Relaxed surfaces of Ca2SiO4 (I4/mmm)

Miller indices refer to the conventional cell with roughly a = 3.6 Å, c = 11.7 Å. A slab's termination, or an adsorbate's site, needn't be the most stable one. Unless it was free, the lattice is the bulk crystal's, which may come from another functional.

A (001) slab (6 Ca, 12 O and 3 Si atoms), relaxed in r2SCAN+rVV10:
21
Lattice="3.556 0 0 0 3.556 0 0 0 30.2423" pbc="T T F"
O 0 0 7.504
Ca 1.778 1.778 7.632
Si 0 0 9.298
O 1.778 0 9.312
O 0 1.778 9.312
Ca 1.778 1.778 11.017
O 0 0 11.117
O 1.778 1.778 13.313
Ca 0 0 13.419
O 1.778 0 15.121
O 0 1.778 15.121
Si 1.778 1.778 15.121
Ca 0 0 16.823
O 1.778 1.778 16.929
O 0 0 19.125
Ca 1.778 1.778 19.225
Si 0 0 20.945
O 1.778 0 20.931
O 0 1.778 20.931
Ca 1.778 1.778 22.611
O 0 0 22.739

A (114) slab (12 Ca, 24 O and 6 Si atoms), relaxed in r2SCAN+rVV10:
42
Lattice="5.0289 0 0 2.5144 7.679 0 0 0 26.4213" pbc="T T F"
O 4.949 0.568 7.264
Ca 5.064 2.794 7.642
O 2.338 2.857 8
Si 4.967 0.001 8.715
Ca 2.458 4.613 9.223
O 4.955 4.541 9.255
O 3.722 6.799 9.255
O 6.226 6.781 9.262
Ca 2.463 1.302 9.524
O 4.964 1.325 9.745
Si 4.968 5.963 10.264
O 2.462 3.003 11.103
Ca 4.972 3.119 11.167
O 3.701 5.234 11.311
O 6.233 5.223 11.308
O 4.971 7.395 11.431
Ca 2.453 7.265 11.539
Si 2.456 4.38 12.244
O 4.966 1.36 12.979
Ca 2.456 1.459 13.037
O 1.202 3.558 13.21
O 3.717 3.567 13.211
Ca 4.971 5.665 13.384
O 2.452 5.765 13.442
Si 4.971 2.745 14.177
Ca 7.482 7.539 14.882
O 4.971 7.409 14.99
O 1.186 1.89 15.11
O 3.718 1.902 15.113
Ca 2.457 4.005 15.254
O 4.977 4.122 15.319
Si 2.453 1.162 16.157
O 2.449 5.8 16.676
Ca 4.977 5.822 16.898
O 1.208 0.326 17.167
O 3.712 0.343 17.159
Ca 4.972 2.511 17.198
O 2.44 2.583 17.166
Si 2.453 7.123 17.706
O 4.853 4.268 18.422
Ca 2.549 4.33 18.78
O 2.435 6.556 19.158

A (110) slab (10 Ca, 20 O and 5 Si atoms), relaxed in r2SCAN+rVV10:
35
Lattice="5.0289 0 0 -2.5144 5.8032 0 0 0 27.5922" pbc="T T F"
O 1.751 0 7.641
O -0.073 1.609 8.502
O 2.442 4.194 8.502
Si 0.435 0 8.61
Ca 2.68 1.728 8.698
Ca 0.166 4.075 8.698
O 3.59 0 9.998
O 1.109 0 10.125
Si 2.444 0 11.254
Ca -0.102 1.663 11.29
O 2.42 1.848 11.256
O -0.095 3.955 11.256
Ca 2.412 4.14 11.29
O 1.201 0 12.55
O 3.696 0 12.532
Si 4.962 0 13.796
Ca 2.433 1.7 13.796
O -0.082 1.8 13.796
O 2.433 4.004 13.796
Ca -0.082 4.103 13.796
O 1.201 0 15.043
O 3.696 0 15.061
Si 2.444 0 16.338
Ca -0.102 1.663 16.302
O 2.42 1.848 16.337
O -0.095 3.955 16.337
Ca 2.412 4.14 16.302
O 1.109 0 17.468
O 3.59 0 17.595
Ca 2.68 1.728 18.895
Ca 0.166 4.075 18.895
Si 0.435 0 18.982
O -0.073 1.609 19.09
O 2.442 4.194 19.09
O 1.751 0 19.951

A (001) slab (8 Ca, 16 O and 4 Si atoms), relaxed in r2SCAN+rVV10 with the first 10 atoms held:
28
Lattice="3.556 0 0 0 3.556 0 0 0 36.0455" pbc="T T F"
O 1.778 0 15.121
O 0 1.778 15.121
Si 1.778 1.778 15.121
Ca 0 0 16.82
O 1.778 1.778 16.929
O 0 0 19.116
Ca 1.778 1.778 19.225
Si 0 0 20.924
O 1.778 0 20.924
O 0 1.778 20.924
O 0 0 7.504
Ca 1.778 1.778 7.632
Si 0 0 9.298
O 1.778 0 9.312
O 0 1.778 9.312
Ca 1.778 1.778 11.017
O 0 0 11.117
O 1.778 1.778 13.313
Ca 0 0 13.419
Ca 1.778 1.778 22.626
O 0 0 22.732
O 1.778 1.778 24.928
Ca 0 0 25.028
O 1.778 0 26.734
O 0 1.778 26.734
Si 1.778 1.778 26.748
Ca 0 0 28.414
O 1.778 1.778 28.542

A (001) slab (4 Ca, 8 O and 2 Si atoms), relaxed in r2SCAN+rVV10:
14
Lattice="3.556 0 0 0 3.556 0 0 0 24.4391" pbc="T T F"
O 0 0 7.508
Ca 1.778 1.778 7.635
Si 0 0 9.301
O 1.778 0 9.315
O 0 1.778 9.315
Ca 1.778 1.778 11.021
O 0 0 11.12
O 1.778 1.778 13.319
Ca 0 0 13.418
O 1.778 0 15.124
O 0 1.778 15.124
Si 1.778 1.778 15.138
Ca 0 0 16.804
O 1.778 1.778 16.932

A (001) slab with O4 beyond the crystal's formula (8 Ca, 20 O and 4 Si atoms), relaxed in r2SCAN+rVV10:
32
Lattice="5.0289 0 0 0 5.0289 0 0 0 32.4295" pbc="T T F"
O 0.986 0.77 9.345
O 1.86 1.655 9.254
Ca 0.01 0.015 11.542
Ca 2.501 2.506 11.538
O 5.004 2.547 11.541
O 2.551 5.005 11.546
O 1.259 1.26 13.292
O 3.774 1.254 13.313
Si 5.024 2.521 13.295
O 1.255 3.777 13.315
Si 2.52 5.024 13.303
O 3.769 3.769 13.364
Ca 0.005 0.004 15.007
Ca 2.509 2.51 15.009
O 2.503 0.016 15.121
O 0.012 2.499 15.118
O 2.503 2.53 17.312
O 0.012 5.013 17.308
Ca 0.005 2.519 17.42
Ca 2.509 5.024 17.422
Si 5.023 0.005 19.126
O 1.259 1.252 19.114
O 3.774 1.26 19.066
Si 2.52 2.508 19.135
O 1.255 3.769 19.137
O 3.77 3.775 19.117
O 4.993 0.024 20.884
Ca 0.014 2.523 20.892
O 2.539 2.482 20.889
Ca 2.504 5.014 20.888
O 1.528 4.259 23.084
O 0.655 3.374 23.175

A (001) slab with O4 beyond the crystal's formula (8 Ca, 20 O and 4 Si atoms), relaxed in r2SCAN+rVV10:
32
Lattice="5.0289 0 0 0 5.0289 0 0 0 32.4295" pbc="T T F"
O 1.874 1.818 9.202
O 1.01 0.947 9.445
Ca 2.502 2.501 11.537
O 5.001 2.559 11.543
O 2.562 4.997 11.545
Ca 0.01 0.009 11.551
O 3.788 1.24 13.317
O 1.272 1.27 13.283
Si 5.024 2.518 13.302
O 1.242 3.788 13.32
Si 2.52 5.023 13.304
O 3.757 3.756 13.364
Ca 0.005 0.004 15.006
Ca 2.508 2.508 15.007
O 2.502 0.016 15.121
O 0.013 2.497 15.12
O 2.501 2.532 17.309
O 0.013 5.013 17.308
Ca 0.007 2.521 17.422
Ca 2.509 5.025 17.423
Si 5.024 0.006 19.125
O 1.273 1.241 19.109
O 3.787 1.273 19.066
Si 2.519 2.511 19.128
O 1.242 3.759 19.147
O 3.755 3.789 19.113
O 4.982 0.032 20.885
Ca 0.013 2.528 20.893
O 2.543 2.47 20.886
Ca 2.504 5.02 20.879
O 1.505 4.082 22.984
O 0.641 3.211 23.228

A (001) slab with O4 beyond the crystal's formula (8 Ca, 20 O and 4 Si atoms, net moment 3.9 μB), relaxed in r2SCAN+rVV10:
32
Lattice="5.0289 0 0 0 5.0289 0 0 0 32.4295" pbc="T T F"
O 0.835 0.832 9.033
O 1.695 1.691 9.03
O 5.025 2.519 11.514
O 2.519 5.025 11.514
Ca 0 0 11.61
Ca 2.515 2.515 11.61
O 1.257 1.257 13.309
O 3.772 1.258 13.31
Si 5.028 2.516 13.297
O 1.258 3.772 13.312
O 3.772 3.772 13.321
Si 2.516 5.028 13.297
Ca 0.001 0.001 15.014
Ca 2.514 2.514 15.015
O 2.513 0.003 15.118
O 0.002 2.512 15.118
O 2.512 2.517 17.312
O 0.002 5.026 17.312
Ca 0.001 2.515 17.415
Ca 2.513 5.028 17.415
Si 5.028 0.001 19.133
O 1.257 1.257 19.118
O 3.771 1.257 19.109
Si 2.515 2.513 19.133
O 1.257 3.772 19.12
O 3.771 3.771 19.119
Ca 2.515 0 20.819
Ca 5.028 2.513 20.819
O 5.024 0.004 20.915
O 2.518 2.51 20.915
O 0.819 3.338 23.4
O 1.679 4.197 23.397

A (001) slab with Ca2O2 beyond the crystal's formula (6 Ca, 10 O and 2 Si atoms), relaxed in r2SCAN+rVV10:
18
Lattice="3.556 0 0 0 3.556 0 0 0 29.0316" pbc="T T F"
Ca 0 0 7.567
O 1.778 1.778 7.596
O 0 0 9.802
Ca 1.778 1.778 9.903
Si 0 0 11.616
O 1.778 0 11.612
O 0 1.778 11.612
Ca 1.778 1.778 13.31
O 0 0 13.421
O 1.778 1.778 15.611
Ca 0 0 15.721
O 1.778 0 17.42
O 0 1.778 17.42
Si 1.778 1.778 17.416
Ca 0 0 19.129
O 1.778 1.778 19.229
O 0 0 21.436
Ca 1.778 1.778 21.465

A (001) slab with Ca4O6 beyond the crystal's formula (12 Ca, 22 O and 4 Si atoms), relaxed in r2SCAN+rVV10:
38
Lattice="3.556 0 0 0 7.1119 0 0 0 36.0455" pbc="T T F"
O 0 6.463 9.967
Ca 1.778 5.294 10.92
Ca 1.778 1.878 11.031
O 0 3.456 11.108
O 0 0.166 11.226
O 1.778 1.771 13.305
O 1.778 5.341 13.29
Ca 0 3.56 13.392
Ca 0 7.099 13.47
O 0 1.777 15.12
Si 1.778 1.784 15.117
O 1.778 3.557 15.11
O 0 5.334 15.116
Si 1.778 5.326 15.112
O 1.778 7.11 15.128
Ca 0 3.558 16.817
Ca 0 7.109 16.823
O 1.778 1.784 16.927
O 1.778 5.327 16.926
O 0 3.562 19.12
O 0 7.106 19.118
Ca 1.778 1.781 19.223
Ca 1.778 5.332 19.228
O 1.778 0.001 20.925
O 0 1.78 20.918
Si 0 3.563 20.933
O 1.778 3.556 20.929
O 0 5.333 20.935
Si 0 7.106 20.929
Ca 1.778 1.79 22.576
O 0 0.007 22.74
Ca 1.778 5.33 22.653
O 0 3.548 22.755
O 1.778 1.612 24.819
O 1.778 5.434 24.937
Ca 0 7.012 25.014
Ca 0 3.596 25.125
O 1.778 2.427 26.078

A (001) slab with Ca2Si beyond the crystal's formula (12 Ca, 20 O and 6 Si atoms), relaxed in r2SCAN+rVV10:
38
Lattice="3.556 0 0 0 7.1119 0 0 0 32.4295" pbc="T T F"
Si 0 0 7.554
Ca 1.778 1.948 9.187
Ca 1.778 5.164 9.188
O 0 0.001 9.303
O 0 3.557 9.374
O 1.778 1.773 11.495
O 1.778 5.34 11.494
Ca 0 0 11.608
Ca 0 3.556 11.638
O 1.778 0 13.31
O 0 1.774 13.312
Si 1.778 1.775 13.309
O 1.778 3.556 13.315
O 0 5.338 13.312
Si 1.778 5.337 13.309
Ca 0 0 15.012
Ca 0 3.556 15.013
O 1.778 1.776 15.118
O 1.778 5.335 15.119
O 0 0.002 17.311
O 0 3.555 17.311
Ca 1.778 1.777 17.417
Ca 1.778 5.334 17.417
Si 0 0.003 19.12
O 1.778 0.004 19.117
O 0 1.778 19.119
Si 0 3.553 19.12
O 1.778 3.552 19.117
O 0 5.334 19.114
Ca 1.778 1.778 20.821
Ca 1.778 5.334 20.792
O 0 0.005 20.935
O 0 3.55 20.935
O 1.778 1.777 23.126
O 1.778 5.333 23.056
Ca 0 3.726 23.242
Ca 0 6.942 23.242
Si 1.778 1.778 24.876
